Relaxed surfaces of WTaB2 (Pmmn)

Miller indices refer to the conventional cell with roughly a = 3.2 Å, b = 3.1 Å, c = 8.5 Å. A slab's termination, or an adsorbate's site, needn't be the most stable one. Unless it was free, the lattice is the bulk crystal's, which may come from another functional.

A (111) slab (16 B, 8 Ta and 8 W atoms), relaxed in RPBE:
32
Lattice="4.5322 0 0 2.1814 8.908 0 0 0 22.3227" pbc="T T F"
B 3.311 3.712 7.483
B 2.123 8.301 7.54
Ta 5.565 4.365 7.674
B 5.611 6.839 7.715
B 2.238 2.343 7.884
W 4.399 8.851 7.872
Ta 3.319 6.217 8.081
W 4.488 1.708 8.164
B 1.058 3.169 9.685
B 4.391 7.657 9.738
Ta 3.321 3.848 9.847
W 2.12 8.323 9.905
W 2.232 1.142 10.262
Ta 5.608 5.634 10.257
B 4.505 1.841 10.432
B 3.331 6.331 10.445
B 3.383 2.577 11.878
B 2.209 7.067 11.891
Ta 1.106 3.274 12.065
W 4.482 7.765 12.061
W 4.593 0.585 12.417
Ta 3.393 5.06 12.476
B 2.323 1.251 12.585
B 5.656 5.739 12.638
Ta 3.394 2.691 14.241
W 2.226 7.2 14.159
B 4.476 6.565 14.438
W 2.314 0.057 14.451
B 1.103 2.069 14.608
Ta 1.149 4.543 14.649
B 4.59 0.607 14.783
B 3.402 5.196 14.84

A (111) slab with N added as an adsorbate (32 B, 1 N, 16 Ta and 16 W atoms), relaxed in RPBE with the first 32 atoms held:
65
Lattice="9.0643 0 0 2.1814 8.908 0 0 0 22.3227" pbc="T T F"
B 3.311 3.712 6.233
B 7.843 3.712 6.233
B 2.123 8.301 6.29
B 6.655 8.301 6.29
Ta 5.565 4.365 6.424
Ta 10.097 4.365 6.424
B 5.611 6.839 6.465
B 10.143 6.839 6.465
B 2.238 2.343 6.634
B 6.77 2.343 6.634
W 4.399 8.851 6.622
W 8.931 8.851 6.622
Ta 3.319 6.217 6.831
Ta 7.851 6.217 6.831
W 4.488 1.708 6.914
W 9.02 1.708 6.914
B 1.058 3.169 8.435
B 5.59 3.169 8.435
B 4.391 7.657 8.488
B 8.923 7.657 8.488
Ta 3.321 3.848 8.597
Ta 7.853 3.848 8.597
W 2.12 8.323 8.655
W 6.652 8.323 8.655
W 2.232 1.142 9.012
W 6.764 1.142 9.012
Ta 5.608 5.634 9.007
Ta 10.14 5.634 9.007
B 4.505 1.841 9.182
B 9.037 1.841 9.182
B 3.331 6.331 9.195
B 7.863 6.331 9.195
B 3.385 2.559 10.622
B 7.915 2.587 10.632
B 2.199 7.074 10.631
B 6.751 7.061 10.639
Ta 1.125 3.273 10.836
Ta 5.635 3.279 10.829
W 4.484 7.76 10.797
W 9.011 7.764 10.81
W 4.585 0.563 11.154
W 9.123 0.603 11.166
Ta 7.925 5.048 11.238
Ta 3.391 5.079 11.192
B 2.314 1.228 11.316
B 6.84 1.264 11.363
B 5.647 5.739 11.398
B 10.187 5.745 11.397
W 2.209 7.232 12.886
W 6.804 7.161 12.91
Ta 3.428 2.587 13
Ta 7.944 2.705 12.993
B 4.54 6.618 13.039
B 5.677 1.958 13.1
W 2.336 0.044 13.186
W 6.884 0.003 13.202
B 1.092 2.026 13.228
B 9.02 6.502 13.216
Ta 1.241 4.547 13.438
Ta 5.608 4.55 13.419
B 4.61 0.529 13.505
B 9.13 0.613 13.529
B 7.954 5.11 13.608
B 3.387 5.542 13.762
N 3.449 4.203 14.286

A (111) slab with N added as an adsorbate (32 B, 1 N, 16 Ta and 16 W atoms), relaxed in RPBE with the first 32 atoms held:
65
Lattice="9.0643 0 0 2.1814 8.908 0 0 0 22.3227" pbc="T T F"
B 3.311 3.712 6.233
B 7.843 3.712 6.233
B 2.123 8.301 6.29
B 6.655 8.301 6.29
Ta 5.565 4.365 6.424
Ta 10.097 4.365 6.424
B 5.611 6.839 6.465
B 10.143 6.839 6.465
B 2.238 2.343 6.634
B 6.77 2.343 6.634
W 4.399 8.851 6.622
W 8.931 8.851 6.622
Ta 3.319 6.217 6.831
Ta 7.851 6.217 6.831
W 4.488 1.708 6.914
W 9.02 1.708 6.914
B 1.058 3.169 8.435
B 5.59 3.169 8.435
B 4.391 7.657 8.488
B 8.923 7.657 8.488
Ta 3.321 3.848 8.597
Ta 7.853 3.848 8.597
W 2.12 8.323 8.655
W 6.652 8.323 8.655
W 2.232 1.142 9.012
W 6.764 1.142 9.012
Ta 5.608 5.634 9.007
Ta 10.14 5.634 9.007
B 4.505 1.841 9.182
B 9.037 1.841 9.182
B 3.331 6.331 9.195
B 7.863 6.331 9.195
B 2.209 7.061 10.615
B 6.739 7.063 10.636
B 3.368 2.581 10.661
B 7.924 2.585 10.681
Ta 1.105 3.29 10.796
Ta 5.64 3.264 10.832
W 4.475 7.763 10.783
W 9.008 7.766 10.805
W 4.566 0.589 11.17
W 9.123 0.58 11.179
Ta 3.381 5.037 11.212
Ta 7.924 5.057 11.221
B 10.194 5.744 11.334
B 2.301 1.241 11.364
B 6.857 1.26 11.356
B 5.643 5.725 11.381
W 2.222 7.169 12.868
W 6.755 7.189 12.893
Ta 8.076 2.628 13.094
Ta 3.302 2.658 13.053
B 4.493 6.505 13.1
W 6.835 0.046 13.192
B 5.624 2.06 13.203
B 8.982 6.619 13.202
W 4.513 8.872 13.223
Ta 5.69 4.514 13.379
Ta 10.196 4.65 13.425
B 4.598 0.585 13.514
B 9.077 0.402 13.593
B 3.424 5.19 13.567
B 7.905 5.262 13.573
B 1.163 1.586 14.111
N 1.055 2.924 14.387

A (111) slab (32 B, 16 Ta and 16 W atoms), relaxed in RPBE with the first 32 atoms held:
64
Lattice="9.0643 0 0 2.1814 8.908 0 0 0 22.3227" pbc="T T F"
B 3.311 3.712 6.233
B 7.843 3.712 6.233
B 2.123 8.301 6.29
B 6.655 8.301 6.29
Ta 5.565 4.365 6.424
Ta 10.097 4.365 6.424
B 5.611 6.839 6.465
B 10.143 6.839 6.465
B 2.238 2.343 6.634
B 6.77 2.343 6.634
W 4.399 8.851 6.622
W 8.931 8.851 6.622
Ta 3.319 6.217 6.831
Ta 7.851 6.217 6.831
W 4.488 1.708 6.914
W 9.02 1.708 6.914
B 1.058 3.169 8.435
B 5.59 3.169 8.435
B 4.391 7.657 8.488
B 8.923 7.657 8.488
Ta 3.321 3.848 8.597
Ta 7.853 3.848 8.597
W 2.12 8.323 8.655
W 6.652 8.323 8.655
W 2.232 1.142 9.012
W 6.764 1.142 9.012
Ta 5.608 5.634 9.007
Ta 10.14 5.634 9.007
B 4.505 1.841 9.182
B 9.037 1.841 9.182
B 3.331 6.331 9.195
B 7.863 6.331 9.195
B 3.382 2.576 10.628
B 7.914 2.576 10.628
B 2.209 7.067 10.642
B 6.741 7.067 10.642
Ta 1.108 3.271 10.813
Ta 5.64 3.271 10.813
W 4.483 7.764 10.81
W 9.015 7.764 10.81
W 4.589 0.583 11.168
W 9.122 0.584 11.169
Ta 3.39 5.057 11.224
Ta 7.923 5.057 11.224
B 2.322 1.246 11.334
B 6.855 1.247 11.334
B 5.654 5.739 11.388
B 10.186 5.739 11.387
W 2.228 7.195 12.91
W 6.76 7.195 12.909
Ta 3.394 2.685 12.99
Ta 7.927 2.685 12.99
W 2.314 0.051 13.2
W 6.847 0.051 13.2
B 4.477 6.557 13.185
B 9.009 6.558 13.186
B 1.103 2.061 13.356
B 5.635 2.06 13.353
Ta 1.149 4.537 13.396
Ta 5.681 4.537 13.396
B 4.589 0.6 13.532
B 9.122 0.6 13.533
B 3.403 5.192 13.588
B 7.935 5.192 13.588
